Relaxed structures: amorphous Zr82Al18 oxynitride with 32% N

A learned potential made each cell by melting and quenching, and DFT then relaxed it at 0 K.

A cell of the glass, with its volume free (Al7N21O43Zr32), relaxed in r2SCAN+rVV10:
103
Lattice="10.8436 0 0 0 10.8436 0 0 0 10.8436" pbc="T T T"
O 7.953 7.805 0.084
Zr 4.4 6.925 0.272
O 10.284 8.884 0.307
Zr 5.628 10.688 0.294
Zr 7.975 2.08 0.587
Zr 3.247 3.789 0.644
Zr 0.317 1.402 0.707
O 8.945 5.492 0.722
O 10.124 3.227 0.777
N 0.441 6.438 1.022
O 2.692 8.252 1.046
Al 3.02 9.987 1.031
N 7.419 0.032 1.23
O 5.246 8.614 1.181
O 1.449 10.6 1.367
O 3.119 5.679 1.496
Zr 9.341 7.384 1.481
O 1.925 2.528 1.639
O 6.09 6.094 1.689
O 4.171 0.219 1.844
N 9.995 0.606 2.215
Zr 10.417 4.551 2.358
N 4.437 3.404 2.463
Zr 1.782 6.983 2.518
O 7.619 3.111 2.7
Zr 6.213 7.979 2.949
N 8.309 8.405 3.035
Al 0.558 10.515 2.99
Zr 8.339 10.519 3.018
Zr 6.249 4.596 3.144
Zr 3.481 1.557 3.221
O 9.353 6.022 3.22
O 0.78 8.696 3.32
N 1.184 5.265 3.531
Zr 3.234 4.584 3.71
O 3.695 6.677 3.72
O 1.857 0.535 3.86
O 10.047 3.378 3.915
O 6.227 9.742 3.925
Al 8.431 2.687 4.317
N 6.666 6.42 4.336
N 7.996 0.912 4.737
N 2.405 2.983 4.808
Zr 8.618 7.023 4.82
O 3.373 9.03 4.771
O 10.573 10.69 4.795
N 4.57 0.945 5.011
N 4.914 4.373 4.994
Al 6.307 0.223 5.1
Al 3.541 7.401 5.314
Zr 0.997 8.828 5.396
O 7.703 3.825 5.47
Zr 0.426 4.655 5.458
Zr 1.025 1.414 5.651
Al 3.696 10.353 5.826
N 9.821 8.478 5.913
N 1.809 7.022 5.98
Zr 4.139 2.818 6.215
O 10.601 2.872 6.243
N 9.626 5.684 6.222
Zr 6.007 5.626 6.307
O 1.978 10.387 6.404
Zr 9.129 10.426 6.353
O 6.889 10.232 6.656
N 4.514 7.018 6.836
O 7.307 7.37 6.871
O 2.49 1.759 7.246
O 1.412 4.616 7.249
O 10.601 0.536 7.312
Zr 8.652 4.036 7.363
O 4.289 9.922 7.479
N 5.427 2.003 7.575
O 8.444 1.872 7.772
O 3.745 4.275 7.85
Zr 2.602 6.197 7.789
Zr 9.625 7.243 7.767
Zr 5.847 8.427 7.855
N 6.702 4.648 8.017
Zr 6.771 0.82 8.283
O 8.979 9.274 8.353
Zr 2.539 10.804 8.564
Al 10.076 1.586 8.666
Zr 1.883 3.188 8.654
O 10.387 3.383 8.796
N 8.864 5.684 8.891
N 0.479 6.69 8.861
O 1.267 9.447 8.957
Zr 5.461 3.411 9.2
O 6.527 9.831 9.435
O 1.076 1.377 9.48
O 5.789 7.213 9.505
O 3.045 7.147 9.572
O 3.522 2.58 9.867
Zr 10.455 5.074 10.101
N 9.319 0.933 10.23
N 6.237 1.578 10.195
O 1.67 4.437 10.219
Zr 7.264 5.794 10.182
O 3.613 10.339 10.24
Zr 1.177 7.946 10.285
Zr 8.649 9.739 10.293
O 4.794 4.932 10.49
O 7.216 3.808 10.597

A cell of the glass, with its volume free (Al7N19O42Zr30), relaxed in r2SCAN+rVV10:
98
Lattice="10.6611 0 0 0 10.6611 0 0 0 10.6611" pbc="T T T"
Zr 7.37 0.541 0.027
Zr 6.265 5.237 0.024
Zr 3.211 0.414 0.142
N 8.569 2.41 0.184
Zr 10.517 1.126 0.353
Zr 6.094 8.375 0.363
O 1.634 2.136 0.677
Zr 1.799 4.12 0.656
Zr 9.448 6.282 0.735
O 4.66 6.806 0.826
O 5.278 10.341 0.85
Zr 0.917 8.778 0.912
O 7.689 9.511 1.17
O 7.421 6.959 1.274
O 2.527 9.646 1.711
O 6.511 4.308 1.824
Al 7.848 2.996 1.915
N 10.32 10.319 1.868
O 6.986 1.438 1.966
O 3.47 4.604 2.024
O 3.584 1.278 2.082
O 8.918 4.894 2.166
N 10.56 7.388 2.22
Al 4.136 6.202 2.396
O 9.921 2.327 2.477
O 0.897 4.577 2.527
Zr 8.874 8.787 2.68
Zr 5.371 0.615 2.886
Al 2.534 0.002 3.152
Al 10.008 3.952 3.154
O 2.929 7.214 3.173
O 5.54 6.616 3.394
Zr 3.224 3.172 3.536
Zr 7.286 5.541 3.517
Zr 1.255 6.299 3.653
O 6.531 9.546 3.723
Zr 10.513 0.867 3.788
O 8.019 3.404 3.759
N 1.811 1.685 4.068
N 4.94 2.344 4.105
O 8.424 7.125 4.117
N 3.952 10.13 4.19
O 1.3 9.913 4.383
N 9.24 9.894 4.388
Zr 4.933 8.389 4.61
O 10.159 4.586 4.82
N 2.509 4.774 4.849
O 0.341 7.148 5.211
Zr 7.521 10.142 5.542
O 7.197 1.502 5.585
N 7.399 5.234 5.738
Al 5.484 2.019 5.761
N 10.105 2.029 5.81
Zr 8.393 3.24 5.751
O 4.407 6.822 5.776
Zr 0.001 9.12 5.847
Zr 2.812 0.365 5.893
Zr 1.167 3.499 5.979
Zr 9.229 6.285 6.111
N 6.127 8.719 6.421
O 4.88 0.59 6.544
Al 3.14 5.752 6.454
O 2.729 2.275 6.66
N 8.964 9.961 7.01
N 1.035 10.491 7.045
O 5.439 3.069 7.126
Zr 6.111 6.541 7.081
O 3.379 9.421 7.072
N 1.918 4.576 7.48
O 9.919 4.902 7.488
O 8.064 7.152 7.531
Zr 10.092 0.957 7.667
O 4.449 5.336 7.688
O 2.565 7.039 7.728
N 0.023 7.873 7.733
O 8.135 2.784 7.857
Zr 5.223 9.889 8.015
Zr 3.615 3.449 8.313
Al 6.474 2.578 8.443
Zr 1.862 9.05 8.445
Zr 0.866 6.007 8.572
Zr 8.879 8.683 8.666
O 6.31 0.92 8.935
O 0.092 2.297 9.042
O 3.645 1.651 9.325
N 5.826 6.875 9.253
Zr 9.311 3.71 9.369
Zr 3.759 6.672 9.437
O 6.895 9.255 9.381
O 3.933 9.187 9.55
O 9.167 0.084 9.602
O 5.767 3.648 9.616
N 3.06 4.817 9.914
O 8.13 5.276 9.994
O 1.782 7.489 10.073
N 1.287 10.324 10.061
N 0.124 4.987 10.331
O 9.742 8.024 10.389

A cell of the glass, with its volume free (Al6N20O43Zr32), relaxed in r2SCAN+rVV10:
101
Lattice="10.9573 0 0 0 10.9573 0 0 0 10.9573" pbc="T T T"
N 0.856 6.874 0.294
Zr 4.723 10.564 0.528
N 9.441 1.703 0.72
N 6.731 10.803 0.656
Zr 5.467 7.009 0.755
Zr 8.085 9.109 0.904
O 3.554 1.407 1.023
O 0.331 4.03 1.231
Zr 1.769 5.298 1.361
O 1.922 9.005 1.384
Al 6.35 3.573 1.618
Al 8.381 5.613 1.573
N 6.513 5.428 1.691
N 9.095 7.333 1.692
O 9.701 10.23 1.722
O 3.881 6.643 2.048
Zr 0.116 8.032 2.31
O 4.431 9.635 2.377
O 7.484 2.568 2.517
O 6.805 8.445 2.587
Zr 8.943 1.167 2.672
Zr 3.2 2.258 2.829
N 5.067 3.331 2.853
O 1.307 1.562 3.024
O 2.704 4.33 3.098
N 1.252 6.54 3.054
Zr 2.996 8.287 3.213
O 8.746 5.317 3.262
Zr 4.813 5.295 3.46
O 1.319 9.142 3.736
Zr 8.122 7.284 3.807
N 7.131 0.381 3.945
O 9.806 2.597 3.884
Zr 5.813 9.732 3.899
O 9.897 8.158 4.17
Zr 6.113 2.207 4.34
N 4.093 1.259 4.381
O 9.837 0.046 4.496
O 6.153 6.382 4.499
Zr 1.831 5.289 4.736
O 3.359 6.703 4.722
Zr 0.532 1.707 4.782
Zr 9.154 4.225 4.89
N 4.008 9.27 5.005
O 7.489 8.951 5.2
Al 8.259 10.593 5.204
O 1.938 3.107 5.387
O 4.649 4.229 5.394
O 10.912 5.267 5.37
Zr 0.173 9.514 5.365
Al 3.167 10.913 5.364
N 7.319 3.551 5.506
N 1.373 0.137 5.618
O 8.343 6.201 5.731
Zr 3.715 2.711 6.39
Zr 6.379 5.374 6.421
O 5.699 1.708 6.484
Zr 3.454 7.81 6.57
O 8.237 0.551 6.692
O 1.449 8.32 6.663
O 9.712 3.474 6.821
O 2.103 5.358 6.906
O 3.443 0.714 6.991
N 9.904 9.337 7.142
Zr 8.611 7.602 7.189
Zr 7.701 2.49 7.35
N 4.763 6.428 7.371
Zr 0.153 4.994 7.491
O 4.604 9.137 7.738
Zr 5.104 0.169 7.944
O 6.284 3.929 7.979
Al 8.65 10.383 8.027
Al 0.344 8.5 8.054
O 7.343 9.139 8.114
N 7.353 6.361 8.229
N 10.367 6.842 8.275
O 3.43 3.201 8.353
O 6.712 1.092 8.718
Zr 3.583 5.313 8.812
Zr 5.811 7.773 8.831
O 2.578 7.033 8.924
O 8.471 3.099 9.239
O 0.56 4.045 9.155
O 1.03 9.477 9.403
N 9.175 0.326 9.473
O 4.119 0.62 9.652
Zr 7.07 4.767 9.704
N 5.194 5.914 10.02
Zr 2.828 2.258 10.183
O 0.989 1.556 10.361
Zr 9.971 6.866 10.421
Zr 7.649 1.409 10.508
Zr 2.301 8.344 10.466
O 9.638 8.863 10.473
Zr 10.269 3.331 10.615
N 4.44 8.694 10.598
O 7.074 7.799 10.667
O 2.948 4.205 10.828
Zr 10.575 10.918 10.757
O 6.366 3.096 10.902
N 8.925 5.064 10.873

A cell of the glass, with its volume free (Al7N19O40Zr29), relaxed in r2SCAN+rVV10:
95
Lattice="10.7026 0 0 0 10.7026 0 0 0 10.7026" pbc="T T T"
Zr 6.538 7.102 0.026
O 1.003 4.729 0.575
O 1.003 1.823 0.678
O 4.832 8.2 0.714
O 9.404 2.9 0.754
O 5.132 5.668 0.765
O 9.055 0.34 1.049
N 5.802 0.562 1.037
O 3.893 2.967 1.022
N 10.482 8.188 1.001
N 7.652 8.557 1.087
N 6.696 3.237 1.182
O 8.198 5.878 1.464
Zr 2.091 3.448 1.712
Zr 3.627 6.729 1.671
Zr 4.146 9.926 1.743
Al 10.416 1.263 1.917
Zr 8.296 3.964 2.101
Zr 7.298 10.262 2.206
O 2.609 8.543 2.317
Zr 5.358 2.202 2.423
Zr 8.914 7.577 2.408
Al 0.844 8.837 2.404
O 2.747 5.141 2.747
O 0.744 10.615 2.76
O 5.693 9.258 3.028
O 3.774 0.759 3.065
O 9.594 2.2 3.264
N 1.615 2.445 3.381
O 4.678 6.673 3.395
O 6.796 1.24 3.498
O 8.63 9.621 3.561
N 10.658 7.94 3.723
O 7.636 3.942 4.022
O 10.398 5.037 4.017
O 4.683 3.361 4.094
Zr 2.09 0.624 4.228
N 7.894 7.137 4.339
Zr 5.973 7.913 4.545
Zr 3.75 5.253 4.677
Al 0.523 6.515 4.652
Zr 0.501 3.249 4.843
Zr 8.164 1.787 4.902
O 2.219 6.766 5.036
Zr 8.524 5.36 5.149
Zr 9.434 8.864 5.296
O 3.076 9.688 5.45
O 0.872 1.393 5.746
Al 5.048 2.627 5.691
O 2.084 4.154 5.776
O 5.075 6.487 5.796
O 6.085 9.427 5.769
O 9.408 3.142 5.986
N 8.895 0.246 6.125
O 10.087 6.561 6.063
O 3.676 1.568 6.201
Al 2.335 8.183 6.151
O 0.633 8.922 6.289
N 6.663 2.109 6.356
O 4.609 4.141 6.571
Al 3.631 10.593 6.901
O 7.811 5.351 6.997
O 8.342 8.52 7.031
Zr 7.184 10.211 7.249
Zr 10.147 1.45 7.479
Zr 2.842 3.232 7.608
N 3.111 7.372 7.633
Zr 7.253 3.481 7.847
Zr 4.718 6.09 7.77
Zr 9.206 6.746 8.008
Al 0.65 9.399 8.007
O 5.018 10.226 7.967
N 2.353 10.042 8.14
N 1.055 2.622 8.43
N 8.883 2.621 8.773
O 3.612 4.607 8.925
N 10.604 8.049 8.938
N 10.529 0.076 8.979
O 3.59 1.846 8.957
O 5.378 7.577 9.023
O 6.291 5.111 9.068
N 10.1 5.409 9.232
N 6.19 2.441 9.344
Zr 3.556 8.53 9.312
N 7.443 10.576 9.365
O 8.06 7.559 9.483
Zr 1.882 0.822 9.631
Zr 5.194 0.616 9.697
Zr 10.557 3.602 9.854
Zr 9.124 9.276 10.166
Zr 5.145 3.942 10.31
Zr 7.901 1.722 10.415
Zr 0.566 6.752 10.398
O 2.547 7.147 10.543
N 3.397 10.391 10.58

A cell of the glass, with its volume free (Al7N21O43Zr32), relaxed in r2SCAN+rVV10:
103
Lattice="10.852 0 0 0 10.852 0 0 0 10.852" pbc="T T T"
O 5.175 8.387 0.01
N 1.245 1.656 0.081
N 0.187 6.757 0.134
Zr 7.038 0.689 0.155
N 8.045 7.1 0.238
Zr 3.259 5.481 0.594
O 0.41 9.38 0.661
O 4.628 2.88 0.838
Zr 9.137 8.972 0.805
N 8.875 0.205 0.921
N 3.329 0.295 1.029
Zr 0.779 3.45 1.214
Zr 9.318 5.773 1.181
Zr 3.593 9.109 1.234
O 7.239 4.498 1.272
O 2.537 7.192 1.321
Zr 6.206 7.205 1.358
Zr 1.144 0.345 1.628
Al 0.936 7.947 1.741
O 7.31 9.017 1.79
O 6.094 0.537 2.043
O 2.412 4.363 2.129
O 10.596 2.07 2.205
O 10.065 7.618 2.364
Zr 4.299 1.459 2.535
O 4.766 5.779 2.522
Al 9.348 0.912 2.558
O 10.369 4.711 2.56
N 1.975 9.266 2.683
N 4.999 8.368 2.762
O 7.714 6.401 2.932
O 2.276 1.381 3.151
Zr 6.435 4.558 3.191
O 10.561 10.673 3.324
Zr 6.315 9.797 3.455
N 4.869 3.145 3.718
O 8.297 0.961 3.994
Zr 3.325 4.612 4.049
Al 10.658 4.386 4.246
Al 4.689 7.168 4.212
O 7.924 3.977 4.314
Zr 9.091 7.224 4.266
Zr 2.25 10.474 4.326
N 4.488 0.174 4.367
O 1.484 3.913 4.426
N 8.063 9.047 4.555
O 3.005 6.583 4.673
O 5.522 5.628 4.895
O 10.764 8.591 5.006
Zr 9.616 10.294 5.149
O 10.261 2.933 5.2
N 10.533 5.929 5.243
O 5.436 8.426 5.319
Zr 8.261 2.408 5.524
Zr 4.668 2.139 5.582
Zr 1.413 7.532 5.81
N 2.676 9.182 5.886
N 1.307 0.676 5.988
Zr 1.268 2.702 6.125
Al 4.604 9.849 6.118
N 3.307 3.566 6.153
N 7.93 6.555 6.251
Zr 7.215 8.571 6.53
O 9.05 0.864 6.647
N 6.368 2.681 6.603
O 6.335 10.453 6.62
Al 9.462 5.567 6.677
Zr 6.499 5.032 6.798
O 8.643 3.965 6.923
O 4.21 0.704 7.04
O 9.064 9.284 7.062
Zr 2.362 10.596 7.558
O 4.762 5.784 7.652
O 0.953 7.406 7.768
O 4.172 9.167 7.816
O 1.047 3.841 7.888
Zr 6.093 1.044 8.123
Zr 3.33 4.408 8.17
O 6.52 7.856 8.354
O 2.331 1.654 8.492
N 9.744 5.704 8.471
Zr 9.48 10.748 8.472
O 0.633 10.198 8.584
O 10.153 1.945 8.803
N 7.167 5.036 8.931
O 4.651 3.201 9.044
Zr 8.863 3.67 8.974
Zr 8.21 6.969 9.077
Zr 4.433 7.65 9.051
O 7.536 10.717 9.13
Al 0.949 2.457 9.279
Zr 0.735 5.507 9.41
N 2.743 6.28 9.353
Zr 0.917 8.425 9.619
O 9.482 8.846 9.612
O 5.113 0.64 9.814
N 7.367 2.404 9.891
O 2.773 8.975 10.018
N 2.083 3.943 10.272
Zr 3.42 1.792 10.39
Zr 6.12 3.995 10.408
O 10.1 4.178 10.705
O 5.131 5.861 10.741

A cell of the glass, with its volume free (Al7N19O42Zr30), relaxed in r2SCAN+rVV10:
98
Lattice="10.834 0 0 0 10.834 0 0 0 10.834" pbc="T T T"
Zr 1.237 0.969 0.14
Zr 9 6.11 0.08
O 1.793 7.339 0.289
Zr 3.381 9.013 0.251
Zr 6.895 9.329 0.359
O 5.03 10.154 0.519
O 2.65 4.644 0.741
O 10.095 7.961 0.677
N 3.151 1.41 0.894
N 10.831 2.456 1.023
N 5.194 3.786 1.151
O 10.706 5.436 1.158
O 8.199 2.598 1.413
N 8.322 10 1.592
Al 9.991 9.421 1.697
O 0.492 10.568 1.655
Al 6.549 2.91 1.977
O 8.007 5.75 1.971
Zr 0.832 6.851 2.215
O 6.176 8.221 2.183
N 3.081 9.379 2.243
O 6.144 1.219 2.342
Zr 4.191 0.497 2.368
Al 9.682 2.44 2.429
Zr 3.85 4.632 2.569
O 2.751 6.55 2.797
Al 6.781 6.716 2.809
N 10.764 8.49 3.072
O 5.203 6.039 3.202
Zr 7.461 10.727 3.29
Zr 4.229 8.012 3.397
O 9.319 1.01 3.472
O 6.962 3.715 3.531
Al 8.385 4.85 3.541
O 4.392 2.843 3.644
Zr 1.429 9.867 3.624
O 2.532 0.757 3.729
N 9.706 3.64 3.848
O 2.179 4.05 3.863
O 5.353 10.113 3.918
O 10.571 6.156 3.986
O 7.721 6.361 4.394
O 7.936 9.203 4.579
Zr 9.562 7.981 4.703
O 2.619 8.602 4.71
Zr 2.755 2.34 4.911
Zr 0.491 4.491 4.935
O 7.272 1.023 5.111
Zr 6.009 2.833 5.157
O 5.125 7.857 5.24
Zr 9.202 1.996 5.297
O 0.72 2.406 5.349
O 0.032 9.611 5.318
O 4.504 1.465 5.757
Zr 6.04 9.793 5.915
O 7.858 3.356 6.121
N 5.154 4.466 6.061
N 2.144 5.925 6.244
Zr 6.173 6.279 6.176
O 9.791 7.294 6.572
Zr 3.067 7.911 6.616
O 9.976 1.039 6.854
O 7.052 8.382 6.94
O 4.166 9.683 6.941
O 2.78 2.923 7.035
N 10.524 4.234 7.016
Zr 0.23 10.096 7.235
N 1.858 0.482 7.304
Zr 3.554 4.838 7.361
O 6.129 0.28 7.476
Zr 3.883 0.787 7.527
Zr 0.543 6.18 7.583
N 4.615 6.74 7.599
Zr 0.787 2.242 7.719
Zr 8.573 4.192 7.943
N 7.359 5.83 7.883
N 1.406 8.23 7.854
Zr 8.459 7.764 8.247
O 9.782 9.347 8.727
O 7.631 2.527 8.785
Al 6.522 1.165 8.888
O 1.835 5.462 9.096
O 4.834 1.72 9.177
N 10.072 6.662 9.197
O 4.355 4.7 9.345
Zr 5.635 6.34 9.345
N 10.623 1.309 9.386
O 1.917 2.754 9.656
Zr 0.439 8.316 9.782
N 9.334 4.141 10.004
O 7.413 0.296 10.107
N 7.432 7.532 10.141
O 1.822 9.92 10.11
Zr 8.953 1.96 10.348
Al 2.911 6.033 10.427
Zr 3.923 2.961 10.604
N 4.323 7.255 10.582
Zr 0.529 4.015 10.668
